Relaxed point defects in Mg2Ga2Se2S3 (P-3m1)

Each is one defect in a periodic cell, named by the atoms that it adds and removes. Nearby atoms may have rearranged, and its site needn't be the most stable one. Unless it was free, the lattice is the bulk crystal's, which may come from another functional.

Mg in place of one S atom (Ga14Mg15S20Se14, charge -2), loosely relaxed in r2SCAN+rVV10:
63
Lattice="7.5533 6.5414 0 -1.8883 9.812 0 0 0 15.5341" pbc="T T T"
S 3.666 6.545 0.014
S -0.05 6.474 0.136
Mg 1.814 11.845 1.418
Mg 1.891 5.37 1.539
Mg 5.482 5.442 1.496
Mg 3.811 8.761 1.521
Mg 5.535 11.953 1.55
Mg -0.152 2.378 1.624
Mg 0.088 8.173 1.963
S -0.255 10.534 2.033
S 3.71 4.194 2.822
S 5.654 7.622 2.825
S 5.463 14.107 2.839
S -0.05 4.434 2.9
S 2.114 7.482 2.927
S 3.675 10.878 2.889
Ga 1.878 1.643 4.55
Ga 5.62 7.738 5.048
Ga -0.03 4.33 5.129
Ga 3.787 4.31 5.055
Ga 1.823 7.68 5.127
Ga 3.747 11.01 5.106
Ga 5.647 14.272 5.052
Se -0.041 8.939 5.91
Se 1.877 5.441 6.141
Se 5.612 5.552 6.098
Se 3.714 8.797 6.15
Se 5.682 12.093 6.148
Se -0.225 2.271 6.313
Se 2.064 12.125 6.359
Se 2.179 7.486 9.114
Se 5.518 14.08 9.274
Se 0.052 4.318 9.442
Se 3.742 4.304 9.384
Se 5.787 7.584 9.441
Se 3.819 10.784 9.352
Se 0.047 10.683 9.618
Ga 3.804 8.605 10.428
Ga 1.912 11.916 10.388
Ga 5.648 11.982 10.394
Ga 5.653 5.368 10.462
Ga 1.903 5.53 10.469
Ga 0.109 2.101 10.562
Ga 0.09 8.169 10.961
S 3.675 8.719 12.638
S 5.727 11.932 12.629
S 2.171 12.189 12.585
S 5.653 5.543 12.686
S 1.862 5.578 12.7
S -0.013 2.217 12.778
S -0.284 9 13.451
Mg 0.315 11.299 13.716
Mg 3.862 10.876 13.948
Mg 5.435 13.966 13.884
Mg 0.048 4.402 14.002
Mg 3.764 4.504 13.972
Mg 5.522 7.681 14.028
Mg 1.778 7.74 14.125
S 1.918 3.313 15.438
Mg -1.511 9.802 15.512
S 2.211 9.864 15.463
S 5.727 9.855 15.528
S 3.763 13.102 15.517

Mg in place of one S atom (Ga14Mg15S20Se14, charge +3, atomic moments summing to 0.6 μB), loosely relaxed in r2SCAN+rVV10:
63
Lattice="7.5533 6.5414 0 -1.8883 9.812 0 0 0 15.5341" pbc="T T T"
S 5.71 9.762 0.048
S 1.856 3.226 0.064
S 3.803 6.532 0.075
S -0.026 6.584 0.08
S 1.857 9.808 0.051
S 3.784 13.131 0.058
Mg 1.883 5.456 1.628
Mg 3.843 8.739 1.611
Mg 1.872 11.924 1.609
Mg 5.618 12.042 1.615
Mg 0.005 2.425 1.766
Mg 5.438 5.326 1.775
Mg 0.208 8.587 1.772
S 5.737 7.596 2.795
S -0.064 10.847 2.789
S 5.65 14.248 2.803
S 3.636 4.239 2.934
S -0.036 4.525 2.934
S 2.053 7.582 2.935
S 3.78 10.902 2.859
Ga 5.686 7.612 5.015
Ga -0.013 10.878 5.008
Ga 5.665 14.179 5.021
Ga 3.753 4.329 5.135
Ga -0.005 4.384 5.134
Ga 1.926 7.617 5.135
Ga 3.785 10.894 5.06
Se 0.001 2.169 6.143
Se -0.007 8.715 6.147
Se 1.883 5.45 6.243
Se 5.66 5.447 6.15
Se 3.832 8.722 6.171
Se 1.858 11.934 6.163
Se 5.633 12.03 6.176
Se 3.555 4.23 9.327
Se 2.124 7.566 9.334
Se -0.05 4.55 9.368
Se 3.778 10.913 9.389
Se 5.76 7.623 9.557
Se -0.04 10.815 9.554
Se 5.619 14.254 9.602
Ga 0.044 2.448 10.488
Ga 5.364 5.305 10.513
Ga 0.25 8.521 10.527
Ga 3.859 8.765 10.533
Ga 1.868 11.929 10.527
Ga 1.868 5.467 10.569
Ga 5.581 12.04 10.555
Mg 5.657 16.345 11.76
S 3.57 8.795 12.717
S 5.703 11.794 12.739
S 2.055 12.151 12.713
S 0.031 2.165 12.769
S 1.882 5.465 12.768
S 5.68 5.514 12.823
S -0.062 8.737 12.836
Mg 5.369 7.817 13.987
Mg 0.313 11.067 13.981
Mg 5.639 13.847 14.004
Mg 3.775 10.905 14.107
Mg 0.049 4.373 14.159
Mg 3.74 4.406 14.164
Mg 1.862 7.593 14.165

Mg in place of one S atom (Ga14Mg15S20Se14, charge -1, atomic moments summing to 0.3 μB), loosely relaxed in r2SCAN+rVV10:
63
Lattice="7.5533 6.5414 0 -1.8883 9.812 0 0 0 15.5341" pbc="T T T"
S 3.735 6.568 0.012
S -0.044 6.517 0.158
Mg 1.872 5.398 1.536
Mg 3.779 8.766 1.502
Mg 1.737 11.809 1.456
Mg 5.507 11.942 1.546
Mg -0.154 2.408 1.646
Mg 5.338 5.363 1.65
S -0.379 10.455 1.945
Mg 0.005 8.091 2.102
S 5.623 7.604 2.789
S 3.597 4.139 2.876
S -0.066 4.458 2.902
S 2.102 7.491 2.938
S 3.634 10.875 2.873
S 5.377 14.059 2.907
Ga 0.133 11.247 4.588
Ga 5.673 7.717 5.014
Ga -0.017 4.316 5.126
Ga 3.813 4.279 5.106
Ga 3.754 10.972 5.097
Ga 5.668 14.209 5.121
Ga 1.861 7.629 5.152
Se -0.012 8.845 6.01
Se 5.646 5.551 6.106
Se 3.758 8.757 6.138
Se -0.084 2.192 6.207
Se 1.899 5.404 6.151
Se 5.686 12.022 6.174
Se 2.096 12.091 6.392
Se 2.193 7.486 9.076
Se 5.641 14.154 9.349
Se 0.08 4.349 9.436
Se 3.801 4.359 9.388
Se 5.841 7.627 9.427
Se 3.831 10.826 9.352
Se 0.066 10.783 9.535
Ga 3.816 8.624 10.379
Ga 1.933 11.976 10.386
Ga 5.681 12 10.376
Ga 5.71 5.424 10.454
Ga 1.946 5.548 10.466
Ga 0.144 2.156 10.56
Ga 0.228 8.367 10.905
S 3.578 8.767 12.587
S 5.727 11.881 12.611
S 2.136 12.213 12.594
S 1.837 5.616 12.702
S 5.598 5.587 12.68
S -0.017 2.239 12.78
S -0.394 9.011 13.466
Mg 0.297 11.302 13.747
Mg 5.374 13.927 13.74
Mg 5.431 7.782 13.878
Mg 3.837 10.901 13.917
Mg 0.051 4.417 14.013
Mg 3.733 4.531 13.975
Mg 1.719 7.771 14.121
S 2.201 9.916 15.432
S 1.917 3.334 15.462
Mg -1.481 9.645 15.521
S 5.738 9.814 15.514
S 3.817 13.193 15.518

Mg in place of one Se atom (Ga14Mg15S21Se13, charge -2), loosely relaxed in r2SCAN+rVV10:
63
Lattice="7.5533 6.5414 0 -1.8883 9.812 0 0 0 15.5341" pbc="T T T"
Mg -0.001 2.182 1.64
Mg 1.851 5.41 1.603
Mg 5.66 5.46 1.559
Mg 3.801 8.723 1.559
Mg -0.018 8.758 1.576
Mg 1.857 11.979 1.59
Mg 5.705 11.961 1.602
S 3.78 4.35 2.795
S 1.888 7.633 2.75
S 5.642 7.615 2.783
S 3.779 10.91 2.791
S 5.657 14.17 2.781
S 0.001 4.345 2.909
S -0.004 10.889 2.855
Ga 3.778 4.306 5.028
Ga 1.924 7.639 4.968
Ga 3.809 10.923 5.024
Ga 5.637 14.212 5.009
Ga 5.932 7.81 5.052
Ga -0.264 10.981 5.146
Ga 0.019 4.122 5.22
Se 5.617 5.443 6.05
Se 1.977 5.531 6.079
Se 0.024 8.62 6.07
Se 3.721 8.767 6.065
Se 1.916 11.947 6.076
Se 5.643 12.085 6.074
Mg -0.013 2.166 6.845
Se 3.794 4.383 9.34
Se 1.899 7.643 9.345
Se 3.764 10.912 9.344
Se 5.677 14.166 9.344
Se 0.012 4.337 9.374
Se 5.71 7.672 9.365
Se -0.026 10.925 9.376
Ga 5.687 5.44 10.49
Ga 1.919 5.477 10.499
Ga -0.004 8.697 10.502
Ga 3.747 8.758 10.499
Ga 1.897 12.035 10.495
Ga 5.635 11.998 10.497
Ga 0.003 2.197 10.588
S 0.002 2.191 12.748
S 1.883 5.45 12.679
S 5.667 5.467 12.668
S -0.002 8.726 12.683
S 3.783 8.727 12.679
S 1.877 11.998 12.675
S 5.667 11.995 12.676
Mg -0.003 4.377 14.082
Mg 3.775 4.362 14.059
Mg 1.887 7.628 14.059
Mg 5.658 7.63 14.082
Mg 0.005 10.901 14.08
Mg 3.779 10.915 14.06
Mg 5.657 14.174 14.063
S 1.883 3.272 15.509
S -0.002 6.533 15.498
S 3.772 6.536 15.473
S -1.884 9.804 15.484
S 1.888 9.817 15.486
S 5.66 9.827 15.494
S 3.77 13.086 15.478

Mg in place of one Se atom (Ga14Mg15S21Se13, charge -4), loosely relaxed in r2SCAN+rVV10:
63
Lattice="7.5533 6.5414 0 -1.8883 9.812 0 0 0 15.5341" pbc="T T T"
Mg 1.889 5.451 1.524
Mg 1.857 11.985 1.545
Mg 5.667 12.007 1.538
Mg 0.001 2.201 1.578
Mg 5.652 5.508 1.573
Mg 3.834 8.712 1.558
Mg 0.003 8.764 1.555
S 0.008 4.407 2.724
S 3.775 4.35 2.784
S 1.907 7.64 2.753
S -0.002 10.912 2.83
S 3.774 10.907 2.773
S 5.653 14.199 2.763
S 5.684 7.656 2.863
Ga 0.068 3.911 4.973
Ga 3.795 4.302 5.019
Ga 1.89 7.581 4.97
Ga 3.819 10.902 5.006
Ga 5.644 14.173 4.997
Ga -0.248 11.07 5.114
Ga 5.903 7.835 5.164
Se 1.956 5.461 6.039
Se 0.014 8.617 6.032
Se 5.696 12.008 5.987
Se 5.63 5.403 6.053
Se 3.681 8.744 6.064
Se 1.935 11.945 6.066
Mg 0.024 2.119 6.904
Se -0.01 3.884 8.749
Se 5.621 7.532 9.419
Se 1.891 7.673 9.4
Se 0.092 10.874 9.396
Se 5.636 14.229 9.388
Se 3.611 4.394 9.508
Se 3.979 10.983 9.515
Ga 0.004 2.16 10.396
Ga 5.56 5.355 10.524
Ga -0.016 8.736 10.479
Ga 3.777 8.792 10.502
Ga 2.004 12.039 10.501
Ga 1.238 5.586 10.634
Ga 6.247 12.127 10.635
S -0.004 2.255 12.602
S 5.676 5.464 12.722
S -0.013 8.733 12.684
S 3.763 8.718 12.707
S 1.88 11.979 12.708
S 1.924 5.459 12.771
S 5.613 12.011 12.789
Mg 3.8 4.348 14.038
Mg -0.005 4.432 14.045
Mg 1.875 7.635 14.038
Mg 5.678 7.666 14
Mg -0.026 10.929 14
Mg 3.751 10.899 14.047
Mg 5.662 14.175 14.053
S -0.007 0.036 15.475
S 1.887 3.268 15.48
S -0.002 6.602 15.527
S 3.796 6.555 15.519
S 1.875 9.821 15.499
S 5.662 9.805 15.489
S 3.761 13.092 15.528

Mg in place of one Se atom (Ga14Mg15S21Se13, charge +1, atomic moments summing to 0.6 μB), relaxed in r2SCAN+rVV10:
63
Lattice="7.5533 6.5414 0 -1.8883 9.812 0 0 0 15.5341" pbc="T T T"
Mg 0.021 2.168 1.464
Mg 1.905 5.44 1.483
Mg 5.693 5.446 1.487
Mg -0.006 8.73 1.52
Mg 3.784 8.729 1.49
Mg 1.875 12 1.523
Mg 5.647 11.967 1.477
S -0.012 4.329 2.776
S 3.806 4.388 2.789
S 1.886 7.607 2.781
S 5.691 7.664 2.784
S 3.758 10.895 2.799
S 5.673 14.144 2.781
S -0.008 10.915 2.888
Ga -0.178 4.171 4.947
Ga 3.801 4.43 4.976
Ga 1.831 7.556 4.962
Ga 5.766 7.909 4.958
Ga 3.717 10.902 4.989
Ga 5.665 14.212 4.964
Ga -0.05 10.983 5.097
Se 1.777 5.316 6.068
Se 5.731 5.624 6.066
Se 0.002 8.684 6.125
Se 3.725 8.689 6.09
Se 5.625 11.993 6.095
Se 1.945 12.097 6.148
Mg 0.121 2.109 7.23
Se 3.815 4.384 9.342
Se 1.897 7.619 9.344
Se 3.754 10.891 9.335
Se 5.679 14.142 9.335
Se 0.021 4.289 9.382
Se 5.733 7.673 9.384
Se -0.045 10.927 9.4
Ga 5.707 5.428 10.498
Ga 1.945 5.463 10.503
Ga -0.009 8.659 10.498
Ga 3.733 8.752 10.502
Ga 1.915 12.04 10.494
Ga 5.616 11.978 10.486
Ga -0.003 2.188 10.653
S 1.887 5.439 12.679
S 5.679 5.465 12.674
S 0.004 8.727 12.674
S 3.781 8.715 12.677
S 1.887 11.989 12.67
S 5.676 11.982 12.66
S 0.01 2.181 12.799
Mg 3.787 4.356 14.014
Mg 1.886 7.626 14.021
Mg 3.782 10.903 14.013
Mg 5.671 14.167 14.014
Mg -0.003 4.381 14.054
Mg 5.651 7.625 14.051
Mg 0.029 10.888 14.051
S 1.909 3.268 15.524
S 0.003 6.528 15.502
S 3.789 6.543 15.504
S -1.873 9.804 15.521
S 1.876 9.811 15.523
S 5.644 9.82 15.492
S 3.781 13.08 15.487

Mg in place of one Se atom (Ga14Mg15S21Se13, charge -1, atomic moments summing to 0.5 μB), loosely relaxed in r2SCAN+rVV10:
63
Lattice="7.5533 6.5414 0 -1.8883 9.812 0 0 0 15.5341" pbc="T T T"
Mg 0.035 2.161 1.51
Mg 1.901 5.432 1.53
Mg 5.693 5.424 1.513
Mg 3.776 8.727 1.508
Mg 5.662 11.961 1.526
Mg -0.004 8.746 1.568
Mg 1.869 11.979 1.582
S 5.667 7.633 2.694
S -0.014 4.33 2.774
S 3.813 4.377 2.806
S 1.89 7.598 2.777
S 3.77 10.882 2.822
S 5.676 14.148 2.796
S 0.006 10.897 2.869
Ga -0.405 3.933 4.935
Ga 5.865 8.122 4.852
Ga 3.808 4.437 5.016
Ga 1.834 7.465 4.977
Ga 3.67 10.898 5.036
Ga 5.664 14.228 5.006
Ga -0.26 10.991 5.131
Se 1.713 5.212 6.01
Se 5.752 5.75 6
Se 0.056 8.629 6.101
Se 3.717 8.66 6.056
Se 5.574 12.025 6.082
Se 1.921 12.099 6.126
Mg 0.213 2.163 7.151
Se 0.029 4.352 9.402
Se 3.815 4.397 9.39
Se 1.915 7.635 9.377
Se 5.724 7.67 9.4
Se -0.004 10.928 9.429
Se 3.78 10.925 9.374
Se 5.69 14.182 9.379
Ga 1.923 5.476 10.538
Ga 5.703 5.458 10.537
Ga 0.018 8.697 10.53
Ga 3.77 8.764 10.515
Ga 1.924 12.043 10.524
Ga 5.66 12.012 10.522
Ga 0.007 2.213 10.613
S 1.899 5.448 12.718
S 5.688 5.458 12.718
S 0.013 8.723 12.71
S 3.783 8.72 12.695
S 1.893 11.999 12.705
S 5.666 11.996 12.703
S 0.013 2.189 12.775
Mg 3.783 10.901 14.042
Mg -0.003 4.384 14.07
Mg 3.791 4.359 14.052
Mg 1.893 7.626 14.053
Mg 5.659 7.63 14.068
Mg 0.024 10.892 14.067
Mg 5.68 14.165 14.056
S 1.91 3.269 15.523
S 0.007 6.532 15.513
S 3.782 6.531 15.498
S -1.864 9.799 15.503
S 1.892 9.808 15.522
S 5.645 9.826 15.479
S 3.783 13.076 15.518

Mg in place of one Se atom (Ga14Mg15S21Se13, charge -3, atomic moments summing to 0.6 μB), loosely relaxed in r2SCAN+rVV10:
63
Lattice="7.5533 6.5414 0 -1.8883 9.812 0 0 0 15.5341" pbc="T T T"
S 0.002 6.581 0.018
S 3.768 13.084 0.005
Mg 0.024 2.181 1.528
Mg 1.9 5.442 1.514
Mg 5.667 5.476 1.527
Mg 3.811 8.718 1.514
Mg 1.863 11.986 1.546
Mg 5.667 11.987 1.517
Mg 0.009 8.764 1.554
S 0.001 4.364 2.748
S 3.799 4.366 2.795
S 1.905 7.622 2.762
S 5.684 7.658 2.802
S 3.776 10.898 2.787
S 5.664 14.183 2.769
S 0.009 10.918 2.865
Ga -0.12 3.932 4.959
Ga 3.822 4.383 5.016
Ga 1.859 7.543 4.966
Ga 5.854 8.013 5.023
Ga 3.769 10.911 5.006
Ga 5.665 14.21 4.985
Ga -0.184 11.086 5.14
Se 1.854 5.366 6.014
Se 5.691 5.563 6.025
Se 5.661 12.023 6.018
Se 0.032 8.653 6.057
Se 3.676 8.722 6.068
Se 1.977 12.039 6.11
Mg 0.03 2.007 6.996
Se -0.038 3.868 8.745
Se 5.635 7.53 9.427
Se 1.887 7.67 9.4
Se 0.086 10.865 9.393
Se 5.643 14.223 9.382
Se 3.615 4.392 9.515
Se 3.979 10.978 9.514
Ga 0.012 2.155 10.415
Ga 5.57 5.347 10.534
Ga -0.017 8.73 10.487
Ga 3.772 8.789 10.504
Ga 2.004 12.035 10.503
Ga 1.258 5.583 10.645
Ga 6.247 12.116 10.624
S 0 2.253 12.619
S 5.684 5.457 12.732
S -0.004 8.723 12.693
S 3.768 8.709 12.708
S 1.886 11.974 12.712
S 1.929 5.451 12.783
S 5.622 12.004 12.781
Mg 3.807 4.342 14.033
Mg -0.004 4.431 14.043
Mg 1.881 7.624 14.038
Mg 5.679 7.66 13.997
Mg -0.017 10.92 13.992
Mg 3.76 10.889 14.032
Mg 5.674 14.161 14.043
S 0.01 0.025 15.485
S 1.894 3.261 15.505
S 3.798 6.549 15.524
S 1.881 9.813 15.518
S 5.663 9.808 15.49

Ga in place of one S atom (Ga15Mg14S20Se14, charge +1), relaxed in r2SCAN+rVV10:
63
Lattice="7.5533 6.5414 0 -1.8883 9.812 0 0 0 15.5341" pbc="T T T"
S 1.864 3.301 0.026
S 3.745 6.527 0.025
S 1.935 9.795 0.009
S 5.691 9.844 0.005
S 5.66 16.294 0.076
Mg 5.662 12.021 1.523
Mg -0.004 2.186 1.577
Mg 5.669 5.424 1.56
Mg 1.874 5.469 1.564
Mg -0.017 8.701 1.579
Mg 3.764 8.728 1.584
Mg 1.918 12.017 1.553
S -0.013 4.374 2.816
S 3.765 4.369 2.811
S 1.883 7.635 2.831
S 5.655 7.624 2.817
S 0.019 10.904 2.803
S 3.79 10.915 2.799
S 5.655 14.158 2.837
Ga 3.778 4.345 5.002
Ga 0.007 4.358 5.009
Ga 1.886 7.608 5.023
Ga 5.665 7.614 5.01
Ga 0.014 10.886 4.995
Ga 3.789 10.901 4.993
Ga 5.666 14.138 5.027
Se 0.004 2.171 6.101
Se 1.89 5.433 6.134
Se 5.656 5.43 6.116
Se -0.007 8.71 6.116
Se 3.766 8.727 6.101
Se 1.895 11.986 6.107
Se 5.664 11.966 6.143
Se 5.495 7.528 9.127
Se 0.195 10.797 9.121
Se 0.006 4.257 9.411
Se 3.756 4.279 9.41
Se 1.893 7.536 9.431
Se 3.806 10.857 9.426
Se 5.669 14.102 9.378
Ga 0.004 1.876 10.226
Ga 5.644 5.454 10.383
Ga 0.003 8.729 10.384
Ga 1.862 5.355 10.535
Ga 3.796 8.654 10.494
Ga 1.872 11.917 10.499
Ga 5.696 11.916 10.526
Ga 0.031 1.112 12.524
S 5.835 5.698 12.604
S -0.153 8.961 12.607
S 1.847 5.453 12.74
S 3.82 8.711 12.706
S 5.714 11.963 12.729
S 1.798 12.059 12.707
Mg 3.787 4.427 14.034
Mg 1.879 7.673 14.027
Mg 3.747 10.933 13.969
Mg 5.668 14.155 14.044
Mg 0.008 4.422 14.169
Mg 5.551 7.677 14.337
Mg 0.11 10.952 14.358
S 0.008 6.598 15.527
S 3.755 13.107 15.482

Ga in place of one S atom (Ga15Mg14S20Se14, charge +3), relaxed in r2SCAN+rVV10:
63
Lattice="7.5533 6.5414 0 -1.8883 9.812 0 0 0 15.5341" pbc="T T T"
S -0.014 6.687 0.016
S 1.978 9.788 0.037
S 3.718 6.516 0.065
Mg 0.001 2.325 1.541
Mg 1.86 5.474 1.621
Mg 3.812 8.767 1.643
Mg 1.913 11.998 1.604
Mg 5.628 12.064 1.56
Mg 5.488 5.361 1.676
Mg 0.165 8.654 1.693
S 5.725 7.614 2.727
S -0.036 10.895 2.721
S -0.045 4.439 2.824
S 3.793 10.939 2.831
S 5.658 14.252 2.757
S 3.669 4.308 2.888
S 1.992 7.608 2.901
Ga 5.686 7.629 4.946
Ga 0 10.902 4.939
Ga 0 4.379 5.026
Ga 3.791 10.913 5.033
Ga 5.671 14.178 4.971
Ga 3.757 4.346 5.089
Ga 1.911 7.622 5.102
Se 0.004 2.177 6.066
Se 5.671 5.463 6.086
Se -0.016 8.744 6.089
Se 3.826 8.729 6.116
Se 1.865 11.957 6.119
Se 5.663 12.024 6.118
Se 1.865 5.442 6.188
Se 3.725 4.255 9.334
Se 1.939 7.498 9.339
Se 5.674 7.585 9.299
Se 0.019 10.847 9.3
Se 5.681 14.043 9.298
Se 3.782 10.824 9.398
Se 0.012 4.162 9.561
Ga 5.628 5.367 10.268
Ga 0.043 8.638 10.278
Ga 1.89 5.367 10.539
Ga 3.791 8.632 10.474
Ga 1.878 11.906 10.474
Ga 5.659 11.913 10.51
Ga 0.009 1.949 10.612
S 5.743 5.537 12.52
S -0.075 8.795 12.529
Ga 0.007 0.445 12.599
S 1.88 5.479 12.738
S 3.723 8.752 12.685
S 5.708 11.935 12.712
S 1.884 12.104 12.682
Mg 3.781 10.958 13.996
Mg 3.741 4.423 14.092
Mg 1.887 7.645 14.081
Mg 5.636 14.049 14.054
Mg 0.024 4.565 14.194
Mg 5.293 7.775 14.298
Mg 0.371 11.028 14.293
S -0.001 0.282 14.975
S 1.855 3.34 15.517
S 5.7 9.903 15.496
S 3.745 13.17 15.516

Ga in place of one S atom (Ga15Mg14S20Se14, charge -1), relaxed in r2SCAN+rVV10:
63
Lattice="7.5533 6.5414 0 -1.8883 9.812 0 0 0 15.5341" pbc="T T T"
S 1.862 3.186 0.037
S -0.02 6.459 0.011
S 1.914 9.716 0.008
S 3.746 12.966 0.008
S 3.701 6.448 0.055
S 5.665 16.238 0.089
Mg -0.029 2.093 1.533
Mg 5.634 5.321 1.523
Mg 1.846 5.376 1.524
Mg -0.007 8.602 1.526
Mg 3.764 8.63 1.512
Mg 1.903 11.906 1.507
Mg 5.644 11.905 1.469
S -0.032 4.279 2.815
S 3.742 4.269 2.819
S 5.643 7.526 2.822
S 1.875 7.552 2.829
S -0.001 10.811 2.807
S 3.777 10.808 2.802
S 5.645 14.075 2.82
Ga -0.006 4.312 5.001
Ga 3.78 4.297 5.007
Ga 1.879 7.573 5.016
Ga 5.649 7.563 5.012
Ga 0.006 10.838 4.997
Ga 3.764 10.839 4.988
Ga 5.648 14.111 5.007
Se -0.009 2.124 6.102
Se 1.883 5.395 6.122
Se 5.65 5.393 6.141
Se -0.022 8.663 6.129
Se 3.757 8.674 6.129
Se 1.881 11.933 6.125
Se 5.637 11.929 6.116
Se -0.047 4.772 9.136
Se 5.574 7.706 9.168
Se 0.062 10.942 9.247
Se 3.792 4.477 9.42
Se 1.933 7.738 9.458
Se 3.768 11.036 9.465
Se 5.592 14.416 9.573
Ga -0.069 2.514 10.068
Ga 1.925 5.469 10.448
Ga 0.05 8.841 10.5
Ga 3.873 8.802 10.457
Ga 1.806 12.173 10.451
Ga 5.652 12.178 10.507
Ga 6.605 6.402 11.178
Ga 0.037 1.876 12.349
S 1.793 5.378 12.683
S 3.966 8.64 12.687
S 0.003 8.696 12.746
S 1.723 11.887 12.676
S 5.699 11.888 12.709
S 5.557 5.267 12.821
Mg 1.933 7.562 13.94
Mg 3.73 10.848 13.932
Mg 3.653 4.23 13.976
Mg 5.629 14.077 14.005
Mg -0.007 4.268 14.071
Mg 5.61 7.365 14.221
Mg 0.008 10.77 14.231
S 5.676 9.689 15.525

Ga in place of one S atom (Ga15Mg14S20Se14, charge +2, atomic moments summing to 0.6 μB), loosely relaxed in r2SCAN+rVV10:
63
Lattice="7.5533 6.5414 0 -1.8883 9.812 0 0 0 15.5341" pbc="T T T"
S 3.724 6.509 0.042
S 0.002 6.628 0.003
S 1.963 9.785 0.023
Mg 5.653 12.035 1.544
Mg -0.004 2.22 1.551
Mg 5.628 5.423 1.564
Mg 1.866 5.476 1.602
Mg 0.032 8.717 1.586
Mg 3.775 8.741 1.622
Mg 1.918 12.023 1.584
S -0.023 4.389 2.809
S 3.75 4.369 2.829
S 1.898 7.641 2.847
S 5.679 7.625 2.782
S 0.002 10.916 2.775
S 3.794 10.928 2.81
S 5.661 14.204 2.788
Ga 0.002 4.368 5.006
Ga 3.777 4.356 5.024
Ga 1.891 7.628 5.041
Ga 5.671 7.627 4.985
Ga 0.014 10.898 4.976
Ga 3.793 10.91 5.008
Ga 5.667 14.17 4.987
Se 0.004 2.177 6.085
Se 1.88 5.446 6.132
Se 5.667 5.452 6.099
Se -0.016 8.73 6.103
Se 3.785 8.731 6.104
Se 1.889 11.986 6.105
Se 5.666 12.005 6.117
Se 5.574 7.552 9.209
Se 0.114 10.823 9.21
Se 3.745 4.279 9.384
Se 1.909 7.517 9.399
Se 3.793 10.849 9.424
Se 5.674 14.083 9.35
Se 0.011 4.232 9.458
Ga 5.639 5.414 10.347
Ga 0.019 8.684 10.35
Ga 0.004 1.943 10.352
Ga 1.876 5.36 10.543
Ga 3.788 8.648 10.491
Ga 1.877 11.923 10.497
Ga 5.68 11.921 10.522
Ga 0.02 0.772 12.534
S 5.807 5.64 12.585
S -0.134 8.889 12.589
S 1.865 5.461 12.742
S 3.783 8.717 12.701
S 5.709 11.95 12.721
S 1.832 12.061 12.703
Mg 3.766 10.933 13.989
Mg 3.751 4.4 14.079
Mg 1.893 7.65 14.066
Mg 5.652 14.104 14.068
Mg 0.013 4.498 14.186
Mg 5.431 7.694 14.326
Mg 0.229 10.96 14.335
S -0.004 0.027 15.436
S 1.851 3.299 15.525
S 5.704 9.852 15.504
S 3.749 13.116 15.494

Ga in place of one Se atom (Ga15Mg14S21Se13, charge +1), loosely relaxed in r2SCAN+rVV10:
63
Lattice="7.5533 6.5414 0 -1.8883 9.812 0 0 0 15.5341" pbc="T T T"
S 1.88 3.126 0.014
S 3.729 6.437 0.029
S 3.767 12.981 0.05
S 5.65 16.19 0.033
S 1.911 9.662 0.062
S -0.013 6.393 0.19
Mg -0.022 1.945 1.417
Mg 3.835 8.61 1.43
Mg 5.568 11.777 1.42
Mg 1.953 5.229 1.45
Mg 5.618 5.341 1.469
Mg 0.002 8.672 1.509
Mg 1.88 11.881 1.549
S 5.6 7.495 2.79
S 0.023 10.806 2.827
S 3.763 10.752 2.845
S -0.002 4.095 2.939
S 3.809 4.281 2.85
S 5.767 14.021 3.014
S 1.637 7.413 3.118
Ga -0.089 6.025 4.038
Ga 0.102 2.898 5.021
Ga 3.726 4.588 5.04
Ga 5.635 8.048 4.98
Ga 3.868 11.112 5.019
Ga 0.149 11.262 5.036
Ga 5.519 14.524 5.222
Ga 1.829 7.843 5.349
Se 5.838 12.205 6.005
Se 1.674 5.435 6.052
Se 5.541 5.829 6.159
Se 3.724 8.96 6.242
Se -0.093 9.075 6.241
Se 2.074 12.234 6.179
Se 0.001 4.275 9.451
Se 3.773 4.292 9.464
Se 1.89 7.55 9.456
Se 5.684 7.562 9.46
Se 0.008 10.83 9.481
Se 3.794 10.841 9.474
Se 5.675 14.094 9.467
Ga 0.002 2.111 10.589
Ga 1.873 5.374 10.578
Ga 5.661 5.381 10.57
Ga 0.003 8.643 10.59
Ga 3.779 8.649 10.56
Ga 1.892 11.926 10.58
Ga 5.677 11.92 10.593
S 3.773 8.615 12.749
S 0.01 2.058 12.775
S 5.657 5.333 12.762
S 1.874 5.357 12.773
S -0.005 8.596 12.788
S 1.897 11.88 12.771
S 5.685 11.888 12.788
Mg 0.016 4.233 14.047
Mg 3.76 4.244 14.026
Mg 5.654 7.51 14
Mg 0.016 10.777 14.036
Mg 3.781 10.783 14.025
Mg 1.896 7.531 14.05
Mg 5.649 14.052 14.059
S 5.677 9.682 15.519
